Relaxed point defects in Ga5GeSb3Te (P1)

Each is one defect in a periodic cell, named by the atoms that it adds and removes. Nearby atoms may have rearranged, and its site needn't be the most stable one. Unless it was free, the lattice is the bulk crystal's, which may come from another functional.

One interstitial Te atom (Ga25Ge5Sb15Te6, charge -2), loosely relaxed in r2SCAN+rVV10:
51
Lattice="-9.054 0.0218 6.7498 6.044 -6.7423 6.7577 6.0398 6.7616 6.7455" pbc="T T T"
Ga 0.095 0.025 0.179
Ge 1.536 0.657 2.027
Ga 0.072 1.34 3.828
Sb -1.551 -0.596 4.651
Ga 0.024 -2.603 5.283
Ga 3.052 4.184 5.321
Te 4.512 -4.709 6.052
Te 1.514 2.065 6.067
Ga -3.025 -0.003 6.768
Ga 3.162 0.067 6.874
Sb 1.536 -1.964 7.324
Sb -4.566 -2.039 7.421
Sb 4.434 4.838 7.456
Ga 5.784 2.709 8.199
Ga 3.06 -3.956 8.277
Ga -0.087 2.515 8.272
Ge -1.637 0.647 8.629
Ge 1.565 -5.793 8.817
Ge 4.537 0.698 8.782
Ga -0.241 -1.321 9.148
Ga -6.145 -1.232 9.38
Ga 5.952 -1.207 9.391
Ga 2.827 5.734 9.363
Sb -4.52 3.39 10.04
Sb 7.552 3.367 10.031
Sb -1.538 -3.428 10.062
Sb 1.569 3.53 10.087
Sb 4.598 -3.279 10.285
Ga -2.961 1.328 10.598
Ga 3.053 1.301 10.627
Ga 9.161 1.316 10.582
Ga -0.009 -5.518 10.669
Ga 1.771 -2.778 10.683
Sb 0.595 0.388 10.959
Sb -4.576 -0.606 11.429
Sb 7.512 -0.556 11.454
Sb -1.61 6.094 11.52
Ga -2.984 -2.591 12.097
Ga -0.055 4.08 12.118
Te 2.788 -1.127 12.612
Te 1.431 -4.758 12.792
Te 4.543 2.083 12.804
Te -1.672 2.065 12.907
Ga 0.267 -0.116 13.558
Ga 6.284 0.134 13.721
Sb -1.491 -2.002 14.178
Sb 4.795 -1.94 14.422
Ga -0.141 -4.152 14.905
Ga 2.846 2.596 14.902
Ge 1.539 0.646 15.488
Ga 2.964 -1.21 16.192

One interstitial Te atom (Ga25Ge5Sb15Te6, charge -1, atomic moments summing to 0.5 μB), loosely relaxed in r2SCAN+rVV10:
51
Lattice="-9.054 0.0218 6.7498 6.044 -6.7423 6.7577 6.0398 6.7616 6.7455" pbc="T T T"
Ga 0.094 0.054 0.207
Ge 1.497 0.708 2.062
Ga 0.021 1.349 3.869
Sb -1.586 -0.597 4.66
Ga -0.014 -2.608 5.277
Ga 3.059 4.188 5.305
Te 4.496 -4.705 6.026
Te 1.498 2.079 6.049
Ga -3.051 -0.001 6.775
Ga 3.132 0.057 6.846
Sb 1.497 -1.963 7.32
Sb -4.595 -2.028 7.441
Sb 4.463 4.829 7.428
Ga 5.834 2.693 8.127
Ga 3.011 -3.979 8.197
Ga -0.093 2.53 8.215
Ge -1.662 0.701 8.611
Ge 4.536 0.728 8.715
Ge 1.587 -5.836 8.8
Ga -0.34 -1.284 9.077
Ga 2.85 5.684 9.347
Ga -6.194 -1.2 9.385
Ga 5.947 -1.157 9.364
Sb -4.529 3.387 10.022
Sb 7.521 3.388 10.022
Sb -1.53 -3.412 10.058
Sb 4.584 -3.265 10.137
Sb 1.531 3.518 10.078
Ga 3.088 1.423 10.544
Ga -0.02 -5.527 10.622
Ga -2.981 1.323 10.586
Ga 9.119 1.34 10.583
Ga 1.919 -2.765 10.837
Sb 0.869 0.064 10.987
Sb -4.59 -0.608 11.415
Sb 7.501 -0.567 11.433
Sb -1.604 6.112 11.57
Ga -2.996 -2.59 12.083
Ga -0.051 4.085 12.129
Te 1.367 -4.814 12.776
Te -1.608 2.017 12.836
Te 4.508 2.055 12.802
Te 2.895 -1.282 12.865
Ga 0.312 -0.149 13.592
Ga 6.322 0.163 13.685
Sb -1.503 -1.985 14.159
Sb 4.907 -1.841 14.666
Ga -0.166 -4.133 14.895
Ga 2.829 2.623 14.92
Ge 1.529 0.684 15.52
Ga 2.913 -1.17 16.302

One interstitial Sb atom (Ga25Ge5Sb16Te5, charge +1), loosely relaxed in r2SCAN+rVV10:
51
Lattice="-9.054 0.0218 6.7498 6.044 -6.7423 6.7577 6.0398 6.7616 6.7455" pbc="T T T"
Ga 0.278 -0.12 0.356
Ge 1.679 0.715 2.116
Ga 0.072 1.275 3.855
Sb -1.565 -0.644 4.636
Ga -0.014 -2.677 5.271
Ga 2.947 4.115 5.287
Te 1.458 1.974 6.074
Te 4.77 -4.539 6.76
Ga -2.93 0.036 6.793
Ga 3.079 -0.039 6.867
Sb -4.567 -1.972 7.349
Sb 1.427 -2.041 7.342
Sb 4.439 4.758 7.366
Ga 5.765 2.613 8.024
Ga -0.19 2.609 8.146
Ga 2.741 -4.015 8.461
Ge -1.58 0.696 8.692
Ge 4.49 0.684 8.703
Ga -0.262 -1.281 9.2
Ga 5.908 -1.197 9.259
Ga -6.042 -1.19 9.387
Ga 2.885 5.541 9.36
Sb 7.395 3.539 9.856
Sb -1.598 -3.427 10.032
Sb 1.481 3.401 10.022
Sb -4.508 3.409 10.052
Sb 4.599 -3.317 10.208
Ga 3.026 1.32 10.526
Ga 0.014 -5.433 10.617
Ga -3.029 1.275 10.556
Sb 1.445 -0.704 11.12
Sb 7.452 -0.568 11.374
Sb -4.576 -0.666 11.476
Sb 10.263 0.35 11.521
Sb -1.598 6.172 11.455
Ga -0.029 4.126 12.045
Ga -2.981 -2.617 12.117
Ga 3.038 -2.534 12.142
Te -1.571 2.022 12.714
Te 4.468 2.023 12.74
Te 1.485 -4.663 12.774
Ga 0.102 -0.049 13.212
Ga 6.173 0.094 13.621
Sb -1.465 -1.937 14.114
Sb 4.543 -1.945 14.181
Ga 2.819 2.646 14.824
Ga -0.108 -4.046 14.894
Ge 1.512 0.608 15.007
Ge 7.53 0.705 15.547
Ga 2.887 -1.162 16.092
Ga -0.179 1.515 16.487

One interstitial Sb atom (Ga25Ge5Sb16Te5, charge +3), relaxed in r2SCAN+rVV10:
51
Lattice="-9.054 0.0218 6.7498 6.044 -6.7423 6.7577 6.0398 6.7616 6.7455" pbc="T T T"
Ge 1.466 0.712 1.92
Ga 0.047 1.359 3.824
Sb -1.527 -0.688 4.436
Ga -0.046 -2.659 5.327
Ga 2.961 4.142 5.314
Te 4.454 -4.713 6.01
Te 1.409 2.058 6.043
Ga -2.729 -0.059 6.649
Ga -8.96 0.043 6.754
Ga 3.011 0.053 6.864
Sb 4.493 4.792 7.34
Sb -4.553 -2.062 7.375
Sb 1.427 -1.983 7.367
Ga 2.823 -4.095 8.111
Ga 5.787 2.649 8.119
Ga -0.235 2.716 8.134
Sb -4.623 0.68 8.696
Ge -1.532 0.728 8.716
Ge 4.456 0.719 8.688
Ga 2.807 5.546 9.222
Ga -0.168 -1.218 9.33
Ga 5.831 -1.165 9.344
Ga -6.375 -1.403 9.408
Sb -1.509 -3.368 9.996
Sb 4.516 -3.355 9.972
Sb 1.477 3.41 10.006
Sb -4.554 3.479 10.029
Sb 7.439 3.205 10.092
Ga 0.031 -5.443 10.482
Ga 3.011 1.342 10.535
Ga 9.104 1.221 10.577
Ga -2.829 1.433 10.77
Sb 1.422 -0.598 11.333
Sb 7.432 -0.638 11.371
Sb -4.603 -0.586 11.456
Ga -3.041 -2.659 11.974
Ga 3.046 -2.561 11.988
Ga -0.005 4.242 11.993
Te 1.475 -4.652 12.658
Te 4.431 2.038 12.745
Te -1.454 2.148 12.889
Ga 0.137 0.032 13.532
Ga 6.114 0.054 13.538
Sb -1.69 -1.803 14.045
Sb 4.475 -1.935 14.077
Ga -0.335 -3.868 14.807
Ga 2.882 2.563 14.899
Ge 1.453 0.692 15.442
Ge 7.521 0.732 15.381
Ga 2.922 -1.141 16.025
Sb 4.448 -0.558 18.09

One interstitial Sb atom (Ga25Ge5Sb16Te5, charge -1), relaxed in r2SCAN+rVV10:
51
Lattice="-9.054 0.0218 6.7498 6.044 -6.7423 6.7577 6.0398 6.7616 6.7455" pbc="T T T"
Ge 1.429 0.769 1.733
Ga -0.056 1.261 3.549
Sb -1.64 -0.584 4.56
Ga 3.029 4.334 5.02
Ga -0.097 -2.578 5.222
Sb 0.728 3.081 5.18
Te 4.434 -4.657 5.947
Ga -2.924 0.088 6.788
Ga 3.207 -0.313 7.029
Te 2.032 1.966 7.308
Sb 4.366 4.737 7.273
Sb 1.312 -2.053 7.353
Sb -4.565 -1.865 7.504
Ga 2.674 -4.166 7.977
Ga 5.759 2.626 8.103
Ga -0.28 2.642 8.512
Ge 4.586 0.599 8.838
Ge -1.634 0.683 8.77
Ga -6.255 -1.01 9.332
Ga 2.797 5.494 9.306
Ga -0.191 -1.19 9.361
Ga 5.98 -1.258 9.474
Sb 4.369 -3.387 9.798
Sb -4.477 3.506 9.876
Sb 7.457 3.569 9.912
Sb -1.557 -3.34 10.046
Sb 1.424 3.466 10.325
Ga 9.1 1.597 10.393
Ga -0.003 -5.417 10.554
Ga 3.012 1.331 10.582
Ga -3.098 1.36 10.584
Sb 7.6 -0.307 11.317
Sb 1.42 -0.623 11.379
Sb -4.717 -0.545 11.432
Ga 3.042 -2.628 11.945
Ga -3.071 -2.52 12.034
Ga -0.078 4.302 12.256
Te 1.44 -4.668 12.732
Te -1.607 2.114 12.767
Te 4.467 2.066 12.771
Ga 0.071 0.104 13.539
Ga 6.156 0.054 13.512
Ga -3.017 6.751 13.461
Sb 4.603 -2.033 14.006
Sb -1.585 -1.873 14.114
Ga -0.198 -4.002 14.83
Ga 2.834 2.715 14.856
Ge 1.497 0.775 15.386
Ge 7.472 0.665 15.459
Ga 2.974 -1.117 15.885
Sb 4.389 -0.571 18.053

One interstitial Sb atom (Ga25Ge5Sb16Te5, charge -3), loosely relaxed in r2SCAN+rVV10:
51
Lattice="-9.054 0.0218 6.7498 6.044 -6.7423 6.7577 6.0398 6.7616 6.7455" pbc="T T T"
Ge 1.489 0.739 1.87
Ga 0.073 1.512 3.641
Sb -1.594 -0.281 4.671
Ga -0.247 -2.42 5.246
Ga 2.992 4.245 5.276
Te 1.52 2.059 5.88
Te 4.387 -4.632 6.018
Ga -3.229 -0.037 6.791
Ga 3.107 0.038 6.829
Sb 1.35 -1.892 7.289
Ga -0.756 2.291 7.28
Sb 4.431 4.886 7.385
Sb -4.728 -2.053 7.483
Ga 2.714 -3.987 8.124
Ga 5.808 2.746 8.078
Ge -1.738 0.552 8.595
Ge 4.455 0.82 8.688
Sb -0.351 4.36 8.696
Ga -0.299 -1.211 9.247
Ga 5.88 -1.066 9.304
Ga -6.253 -1.131 9.397
Ga 2.938 5.75 9.421
Sb 4.476 -3.21 9.939
Sb -1.595 -3.392 9.983
Sb -4.566 3.434 10.008
Sb 7.38 3.524 10.054
Sb 1.773 3.575 10.347
Ga -0.03 -5.441 10.528
Ga -3.018 1.35 10.498
Ga 2.944 1.263 10.567
Ga 8.946 1.448 10.554
Sb 1.371 -0.768 11.19
Sb -4.619 -0.567 11.395
Sb 7.395 -0.549 11.427
Ga -3.041 -2.579 12.023
Ga -0.071 4.172 12.115
Ga 3.8 -3.367 12.479
Te 1.383 -4.637 12.718
Te -1.623 2.058 12.721
Te 4.456 2.181 12.729
Ga 0.161 0.046 13.409
Ga -2.959 -6.618 13.546
Sb 3.508 -0.964 13.464
Ga 6.09 -0.317 13.745
Sb -1.58 -1.885 14.098
Ga -0.201 -4.016 14.85
Ga 2.767 2.593 14.83
Ge 7.482 0.781 15.405
Ge 1.346 0.713 15.486
Ga 2.848 -1.174 16.034
Sb 4.382 -0.586 18.131

One interstitial Sb atom (Ga25Ge5Sb16Te5, charge +2, atomic moments summing to 0.5 μB), relaxed in r2SCAN+rVV10:
51
Lattice="-9.054 0.0218 6.7498 6.044 -6.7423 6.7577 6.0398 6.7616 6.7455" pbc="T T T"
Ga 0.251 -0.026 0.336
Ge 1.66 0.711 2.129
Ga 0.053 1.287 3.851
Sb -1.578 -0.625 4.644
Ga -0.035 -2.647 5.323
Ga 2.956 4.076 5.295
Te 1.45 1.977 6.064
Te 4.684 -4.561 6.527
Ga -2.925 0.041 6.812
Ga 3.097 -0.023 6.85
Sb -4.571 -1.963 7.356
Sb 1.439 -2.005 7.372
Sb 4.43 4.803 7.369
Ga 5.767 2.659 8.049
Ga -0.172 2.615 8.15
Ga 2.758 -4.039 8.372
Ge -1.566 0.713 8.697
Ge 4.477 0.722 8.697
Ga -0.208 -1.216 9.256
Ga 5.856 -1.192 9.258
Ga -6.053 -1.199 9.384
Ga 2.871 5.555 9.373
Ga 8.637 1.319 9.73
Sb 7.394 3.54 9.917
Sb -1.546 -3.369 10.032
Sb 1.485 3.407 10.027
Sb 4.57 -3.336 10.136
Sb -4.495 3.395 10.051
Ga 3.025 1.328 10.54
Ga 0.023 -5.399 10.601
Ga -2.995 1.279 10.573
Sb 1.439 -0.652 11.235
Sb 7.419 -0.6 11.362
Sb -1.566 6.174 11.448
Sb -4.57 -0.645 11.457
Ga -2.95 -2.577 12.087
Ga 3.007 -2.571 12.082
Ga -0.02 4.106 12.06
Te 1.475 -4.677 12.78
Te -1.568 2.024 12.761
Te 4.454 2.038 12.757
Ga 0.089 -0.043 13.376
Ga 6.169 0.118 13.615
Sb 4.583 -1.979 14.068
Sb -1.497 -1.966 14.153
Ga -0.112 -4.065 14.9
Ga 2.848 2.7 14.864
Ge 1.584 0.639 15.162
Ge 7.529 0.71 15.538
Ga 3 -1.251 16.025
Sb 1.326 0.125 18.127

One interstitial Sb atom (Ga25Ge5Sb16Te5, charge -2, atomic moments summing to 0.5 μB), loosely relaxed in r2SCAN+rVV10:
51
Lattice="-9.054 0.0218 6.7498 6.044 -6.7423 6.7577 6.0398 6.7616 6.7455" pbc="T T T"
Ge 1.496 0.719 1.837
Ga 0.079 1.474 3.604
Sb -1.582 -0.304 4.674
Ga -0.216 -2.423 5.277
Ga 3.024 4.234 5.252
Te 1.539 2.052 5.834
Te 4.389 -4.642 6.014
Ga 3.12 0.063 6.824
Ga -3.135 -0.077 6.858
Sb 1.399 -1.891 7.302
Ga -0.709 2.232 7.262
Sb 4.415 4.897 7.385
Sb -4.718 -2.039 7.489
Ga 2.731 -4.001 8.104
Ga 5.784 2.773 8.116
Sb -0.454 4.343 8.646
Ge -1.61 0.509 8.665
Ge 4.464 0.819 8.695
Ga -0.208 -1.323 9.309
Ga 5.864 -1.083 9.316
Ga -6.242 -1.126 9.403
Ga 2.932 5.808 9.407
Sb 4.482 -3.248 9.918
Sb -1.592 -3.425 10.026
Sb -4.547 3.424 9.974
Sb 7.388 3.534 10.067
Sb 1.707 3.658 10.288
Ga -0.03 -5.48 10.549
Ga -2.978 1.351 10.489
Ga 2.97 1.392 10.544
Ga 8.923 1.45 10.584
Sb 1.355 -0.54 11.319
Sb -4.601 -0.551 11.391
Sb 7.401 -0.572 11.417
Ga -3.054 -2.572 12.037
Ga -0.082 4.22 12.122
Ga 3.794 -3.518 12.439
Te -1.661 2.123 12.746
Te 4.445 2.195 12.738
Te 1.382 -4.726 12.752
Sb 3.491 -1.103 13.343
Ga -2.956 -6.636 13.52
Ga 0.037 0.143 13.499
Ga 6.087 -0.324 13.721
Sb -1.589 -1.885 14.108
Ga -0.207 -4.024 14.85
Ga 2.763 2.619 14.846
Ge 7.454 0.809 15.393
Ge 1.314 0.77 15.505
Ga 2.764 -1.146 15.948
Sb 4.333 -0.597 18.075

One interstitial Ge atom (Ga25Ge6Sb15Te5, charge +2), relaxed in r2SCAN+rVV10:
51
Lattice="-9.054 0.0218 6.7498 6.044 -6.7423 6.7577 6.0398 6.7616 6.7455" pbc="T T T"
Ge 1.49 0.701 1.923
Ga 0.039 1.333 3.801
Sb -1.559 -0.667 4.499
Ga -0.037 -2.641 5.317
Ga 2.97 4.141 5.305
Te 4.459 -4.706 6.004
Te 1.411 2.054 6.025
Ga -2.813 -0.02 6.701
Ga -8.958 0.047 6.774
Ga 3.035 0.051 6.845
Sb 4.489 4.791 7.346
Sb -4.566 -2.015 7.378
Sb 1.439 -1.981 7.365
Ga 2.824 -4.101 8.113
Ga 5.802 2.649 8.117
Ga -0.226 2.691 8.134
Ge -4.624 0.683 8.709
Ge -1.549 0.722 8.701
Ge 4.468 0.716 8.684
Ga -0.166 -1.203 9.32
Ga 5.844 -1.175 9.335
Ga 2.824 5.548 9.251
Ga -6.309 -1.337 9.387
Sb -1.515 -3.358 9.998
Sb 4.515 -3.359 9.982
Sb -4.562 3.448 10.015
Sb 1.48 3.406 10.007
Sb 7.468 3.27 10.064
Ga 0.023 -5.439 10.498
Ga 3.02 1.333 10.537
Ga 9.093 1.25 10.561
Ga -2.888 1.404 10.688
Sb 1.42 -0.602 11.34
Sb -4.611 -0.583 11.423
Sb 7.439 -0.63 11.37
Ga -3.036 -2.627 11.99
Ga 3.033 -2.575 12
Ga -0.009 4.225 12.003
Te 1.467 -4.671 12.693
Te 4.442 2.046 12.75
Te -1.496 2.122 12.836
Ga 0.118 0.036 13.538
Ga 6.115 0.047 13.545
Sb -1.643 -1.862 14.072
Sb 4.475 -1.948 14.09
Ga -0.275 -3.948 14.814
Ga 2.858 2.605 14.887
Ge 1.461 0.707 15.434
Ge 7.52 0.724 15.398
Ga 2.897 -1.154 16.034
Sb 4.441 -0.567 18.095

One interstitial Ge atom (Ga25Ge6Sb15Te5, charge -2), relaxed in r2SCAN+rVV10:
51
Lattice="-9.054 0.0218 6.7498 6.044 -6.7423 6.7577 6.0398 6.7616 6.7455" pbc="T T T"
Ga 0.052 0.056 0.11
Ge 1.437 0.763 1.978
Ga 0.009 1.357 3.863
Sb -1.55 -0.533 4.846
Ga 0.063 -2.521 5.369
Ga 3.053 4.208 5.401
Te 4.435 -4.662 6.073
Te 1.449 2.13 6.081
Ga 3.123 0.115 6.858
Ga -2.798 0.233 7.163
Sb -4.551 -1.795 7.395
Sb 1.519 -1.904 7.469
Sb 4.45 4.847 7.503
Ga 5.872 2.716 8.19
Ga 2.828 -4.045 8.259
Ga -0.142 2.759 8.262
Ge 4.519 0.765 8.742
Ge -1.31 0.744 8.969
Ga 5.819 -1.246 9.248
Ga -6.188 -1.097 9.354
Ga 0.036 -1.159 9.533
Ga 2.868 5.727 9.502
Sb -1.613 -3.202 9.936
Ga -0.478 -5.506 9.954
Sb -4.645 3.389 10.093
Sb 1.57 3.499 10.116
Sb 7.566 3.47 10.073
Sb 4.454 -3.314 10.199
Ga 3.062 1.362 10.618
Ga 9.105 1.375 10.554
Ga -2.94 1.421 10.652
Sb 7.511 -0.643 11.183
Sb -4.598 -0.525 11.417
Te 1.519 -5.705 11.492
Sb 1.573 -0.624 11.573
Ga -3.053 -2.566 12.036
Ga 0.018 4.436 12.031
Ga 3.032 -2.668 12.381
Te 4.539 2.114 12.773
Te -1.528 2.213 12.843
Ga 6.223 0.027 13.322
Ga 0.037 0.108 13.603
Ge 1.924 -4.414 13.662
Sb -1.563 -1.968 14.095
Sb 4.616 -1.821 14.252
Ga -0.167 -4.104 14.836
Ga 2.757 2.766 14.81
Ge 7.49 0.732 15.198
Ge 1.488 0.778 15.44
Ga 2.737 -1.234 16.059
Sb 4.228 -0.545 18.068

One interstitial Ge atom (Ga25Ge6Sb15Te5, charge -4), loosely relaxed in r2SCAN+rVV10:
51
Lattice="-9.054 0.0218 6.7498 6.044 -6.7423 6.7577 6.0398 6.7616 6.7455" pbc="T T T"
Ga 0.068 0.018 0.083
Ge 1.468 0.777 1.924
Ga 0.023 1.415 3.782
Sb -1.574 -0.531 4.52
Ga 3.036 4.26 5.145
Ga 0.101 -2.444 5.185
Te 1.448 2.141 6.001
Te 4.45 -4.688 6.061
Ga 3.118 0.158 6.844
Ga -2.387 -0.494 7.03
Sb -4.614 -1.913 7.332
Sb 1.498 -1.897 7.333
Sb 4.403 4.832 7.346
Ge -2.616 1.803 7.818
Ga 5.86 2.745 8.134
Ga 2.824 -4.021 8.179
Ga -0.205 2.429 8.215
Ga -0.758 -1.356 8.581
Ge 4.463 0.849 8.765
Ga -6.192 -1.111 9.304
Ga 5.831 -1.089 9.344
Ga 2.811 5.66 9.284
Ge -0.397 0.588 9.949
Sb -1.688 -3.4 9.952
Sb -4.482 3.248 9.975
Sb 7.571 3.442 9.96
Sb 1.465 3.512 10.017
Sb 4.47 -3.249 10.095
Ga -2.831 1.005 10.215
Ga -0.128 -5.417 10.438
Ga 9.05 1.335 10.565
Ga 3.027 1.441 10.678
Sb -4.628 -0.574 11.378
Sb 7.371 -0.5 11.427
Sb 1.499 -0.531 11.525
Ga -3.059 -2.575 12.046
Ga -0.087 4.154 12.059
Ga 2.957 -2.607 12.198
Te 1.241 -4.652 12.578
Te -1.642 2.073 12.81
Te 4.458 2.342 12.792
Ga 5.953 0.238 13.548
Ga 0.045 0.091 13.635
Sb -1.617 -1.914 14.147
Sb 4.579 -1.931 14.157
Ga -0.176 -4.034 14.788
Ga 2.602 2.648 14.892
Ge 7.466 0.81 15.378
Ge 1.442 0.632 15.516
Ga 2.847 -1.274 16.052
Sb 4.386 -0.599 18.12

One interstitial Ge atom (Ga25Ge6Sb15Te5, charge +1, atomic moments summing to 0.5 μB), loosely relaxed in r2SCAN+rVV10:
51
Lattice="-9.054 0.0218 6.7498 6.044 -6.7423 6.7577 6.0398 6.7616 6.7455" pbc="T T T"
Ge 1.422 0.7 1.901
Ga -0.018 1.336 3.774
Sb -1.585 -0.672 4.48
Ga -0.038 -2.618 5.331
Ga 2.969 4.103 5.272
Te 4.46 -4.707 5.994
Te 1.394 2.039 5.995
Ga -2.8 -0.024 6.679
Ga -9.018 0.026 6.772
Ga 3.063 0.064 6.835
Sb 4.456 4.754 7.328
Sb -4.537 -2.033 7.41
Sb 1.445 -1.962 7.372
Ga 2.819 -4.102 8.099
Ga -0.238 2.69 8.124
Ga 5.82 2.663 8.163
Ge -4.547 0.615 8.673
Ge -1.548 0.717 8.679
Ge 4.476 0.727 8.694
Ga 2.802 5.535 9.23
Ga -0.157 -1.185 9.321
Ga 5.864 -1.17 9.314
Ga -6.333 -1.285 9.38
Sb -1.513 -3.338 10.013
Sb 4.497 -3.326 9.975
Sb -4.538 3.388 10.012
Sb 1.449 3.416 10.017
Sb 7.476 3.318 10.081
Ga 0.024 -5.416 10.499
Ga 9.093 1.277 10.55
Ga 3.016 1.353 10.532
Ga -2.859 1.344 10.702
Sb -4.616 -0.598 11.413
Sb 7.455 -0.629 11.359
Sb 1.389 -0.538 11.359
Ga -3.024 -2.608 12.019
Ga 2.992 -2.526 11.966
Ga 0 4.231 12.054
Te 1.479 -4.64 12.646
Te 4.453 2.042 12.744
Te -1.474 2.157 12.922
Ga 6.113 0.031 13.534
Ga 0.111 0.071 13.577
Sb -1.587 -1.891 14.09
Sb 4.449 -1.949 14.073
Ga -0.243 -4.037 14.804
Ga 2.879 2.587 14.898
Ge 7.506 0.725 15.389
Ge 1.494 0.684 15.46
Ga 2.895 -1.197 16.07
Sb 4.449 -0.562 18.112

One interstitial Ge atom (Ga25Ge6Sb15Te5, charge -1, atomic moments summing to 0.5 μB), relaxed in r2SCAN+rVV10:
51
Lattice="-9.054 0.0218 6.7498 6.044 -6.7423 6.7577 6.0398 6.7616 6.7455" pbc="T T T"
Ga 0.053 0.065 0.125
Ge 1.449 0.751 1.987
Ga 0.014 1.369 3.855
Sb -1.505 -0.582 4.793
Ga 0.082 -2.576 5.356
Ga 3.022 4.207 5.395
Te 4.445 -4.658 6.074
Te 1.45 2.112 6.079
Ga 3.133 0.104 6.865
Ga -2.844 0.192 7.056
Sb -4.57 -1.823 7.414
Sb 1.509 -1.905 7.452
Sb 4.472 4.825 7.461
Ga 2.86 -4.013 8.244
Ga 5.883 2.706 8.182
Ga -0.151 2.761 8.228
Ge 4.522 0.769 8.744
Ge -1.395 0.787 8.906
Ga 5.846 -1.206 9.288
Ga -6.191 -1.105 9.378
Ga 2.911 5.666 9.447
Ga -0.027 -1.132 9.465
Sb -1.604 -3.21 9.966
Ga -0.477 -5.528 10.059
Sb -4.654 3.406 10.096
Sb 7.579 3.447 10.06
Sb 1.547 3.493 10.1
Sb 4.483 -3.291 10.185
Ga -2.973 1.428 10.65
Ga 3.055 1.374 10.601
Ga 9.111 1.359 10.562
Sb 7.492 -0.603 11.277
Sb -4.594 -0.53 11.424
Te 1.662 -5.73 11.469
Sb 1.524 -0.589 11.521
Ga -3.044 -2.559 12.066
Ga 0.012 4.37 12.052
Ga 3.042 -2.59 12.319
Te 4.499 2.122 12.79
Te -1.53 2.182 12.832
Ga 6.18 0.089 13.423
Ge 1.895 -4.325 13.603
Ga 0.051 0.098 13.609
Sb -1.558 -1.953 14.128
Sb 4.602 -1.815 14.242
Ga -0.173 -4.1 14.855
Ga 2.751 2.756 14.853
Ge 7.541 0.757 15.282
Ge 1.489 0.764 15.453
Ga 2.749 -1.234 16.065
Sb 4.236 -0.593 18.101

One interstitial Ge atom (Ga25Ge6Sb15Te5, charge -3, atomic moments summing to 0.5 μB), loosely relaxed in r2SCAN+rVV10:
51
Lattice="-9.054 0.0218 6.7498 6.044 -6.7423 6.7577 6.0398 6.7616 6.7455" pbc="T T T"
Ge 1.463 0.762 1.915
Ga 0.013 1.4 3.764
Sb -1.575 -0.555 4.5
Ga 0.081 -2.474 5.196
Ga 2.978 4.202 5.202
Te 4.457 -4.682 6.029
Te 1.417 2.095 6.024
Ga -8.987 0.048 6.81
Ga 3.112 0.114 6.852
Ga -2.418 -0.448 6.993
Sb -4.591 -1.92 7.35
Sb 1.495 -1.929 7.334
Sb 4.417 4.819 7.324
Ge -2.596 1.81 7.953
Ga 2.825 -4.056 8.156
Ga -0.183 2.575 8.24
Ga 5.841 2.733 8.151
Ga -0.77 -1.334 8.51
Ge 4.464 0.821 8.757
Ga -6.182 -1.11 9.303
Ga 5.835 -1.115 9.325
Ga 2.82 5.64 9.26
Ge -0.504 0.641 9.889
Sb -1.644 -3.353 9.959
Sb -4.558 3.317 9.973
Sb 7.567 3.44 9.964
Sb 4.469 -3.268 10.07
Sb 1.517 3.483 10.059
Ga -0.097 -5.38 10.456
Ga -2.883 1.216 10.459
Ga 9.057 1.332 10.548
Ga 3.045 1.373 10.684
Sb -4.627 -0.558 11.389
Sb 1.444 -0.58 11.425
Sb 7.395 -0.531 11.394
Ga -3.049 -2.558 12.035
Ga 2.941 -2.598 12.145
Ga -0.058 4.18 12.062
Te 1.294 -4.683 12.606
Te -1.613 2.099 12.844
Te 4.469 2.275 12.802
Ga 5.995 0.175 13.533
Ga 0.094 0.067 13.592
Sb -1.605 -1.903 14.129
Sb 4.517 -1.943 14.146
Ga -0.2 -4.045 14.761
Ga 2.653 2.654 14.913
Ge 7.457 0.783 15.382
Ge 1.453 0.653 15.493
Ga 2.841 -1.243 16.078
Sb 4.412 -0.577 18.116

One interstitial Ga atom (Ga26Ge5Sb15Te5, charge +3), loosely relaxed in r2SCAN+rVV10:
51
Lattice="-9.054 0.0218 6.7498 6.044 -6.7423 6.7577 6.0398 6.7616 6.7455" pbc="T T T"
Ge 1.428 0.682 1.954
Ga -0.001 1.319 3.809
Sb -1.601 -0.605 4.608
Ga -0.032 -2.591 5.309
Ga 2.945 4.099 5.367
Te 4.447 -4.684 6.035
Te 1.421 2.007 6.029
Ga -8.987 0.054 6.81
Ga -2.937 0.056 6.784
Ga 3.074 0.01 6.859
Sb 1.411 -1.965 7.393
Sb -4.63 -1.881 7.363
Sb 4.47 4.809 7.369
Ga 2.8 -4.072 8.146
Ga -0.158 2.674 8.138
Ga 5.843 2.678 8.115
Ge -1.544 0.756 8.645
Ge 4.516 0.743 8.667
Ga -6.22 -1.178 9.34
Ga 5.872 -1.187 9.328
Ga 2.861 5.553 9.328
Ga -0.19 -1.168 9.353
Sb 4.517 -3.343 9.992
Sb -4.588 3.403 10.001
Sb 1.508 3.41 10.014
Sb 7.491 3.41 10.019
Sb -1.509 -3.344 10.052
Ga 3.067 1.333 10.533
Ga 0.023 -5.455 10.562
Ga -2.896 1.252 10.584
Ga 9.086 1.39 10.59
Sb 1.462 -0.593 11.326
Sb -4.683 -0.518 11.375
Sb -1.597 6.146 11.395
Sb 7.371 -0.608 11.494
Ga -3.137 -2.56 11.943
Ga 3.007 -2.599 11.998
Ga 0.006 4.156 12.025
Te 1.464 -4.684 12.718
Te -1.562 2.083 12.778
Te 4.426 2.098 12.774
Ga 0.15 0.079 13.486
Ga 6.025 0.13 13.71
Sb -1.569 -1.999 14.035
Sb 4.481 -1.992 14.073
Ga -0.187 -4.166 14.809
Ga 2.858 2.856 14.857
Ge 1.565 0.844 15.404
Ge 7.542 0.737 15.477
Ga 2.975 -1.113 16.04
Ga 0 -1.113 16.122
